Relaxed surfaces of PtPb (P63/mmc)

Miller indices refer to the conventional cell with roughly a = 4.3 Å, c = 5.5 Å. A slab's termination, or an adsorbate's site, needn't be the most stable one. Unless it was free, the lattice is the bulk crystal's, which may come from another functional.

A (10-10) slab (4 Pb and 4 Pt atoms), relaxed in RPBE:
8
Lattice="4.4338 0 0 0 5.5937 0 0 0 20.8196" pbc="T T F"
Pb 0 4.195 7.342
Pt 2.217 0.016 8.564
Pt 2.217 2.781 8.564
Pb 0 1.398 9.74
Pb 2.217 4.195 11.079
Pt 0 2.813 12.256
Pt 0 5.578 12.256
Pb 2.217 1.398 13.477

A (10-10) slab with H added as an adsorbate (1 H, 8 Pb and 8 Pt atoms), relaxed in RPBE with the first 8 atoms held:
17
Lattice="4.4338 5.5937 0 -4.4338 5.5937 0 0 0 20.8196" pbc="T T F"
Pb 0 4.195 6.092
Pb 0 9.789 6.092
Pt -2.217 5.61 7.314
Pt 2.217 5.61 7.314
Pt -2.217 8.374 7.314
Pt 2.217 8.374 7.314
Pb 0 1.398 8.49
Pb 0 6.992 8.49
Pb -2.234 4.195 9.821
Pb 2.234 4.195 9.821
Pt 0 2.81 10.985
Pt 0 5.581 10.985
Pt 0 0.022 11.166
Pt 0 8.368 11.166
H 0 9.789 12.199
Pb -2.217 6.992 12.295
Pb 2.217 6.992 12.295
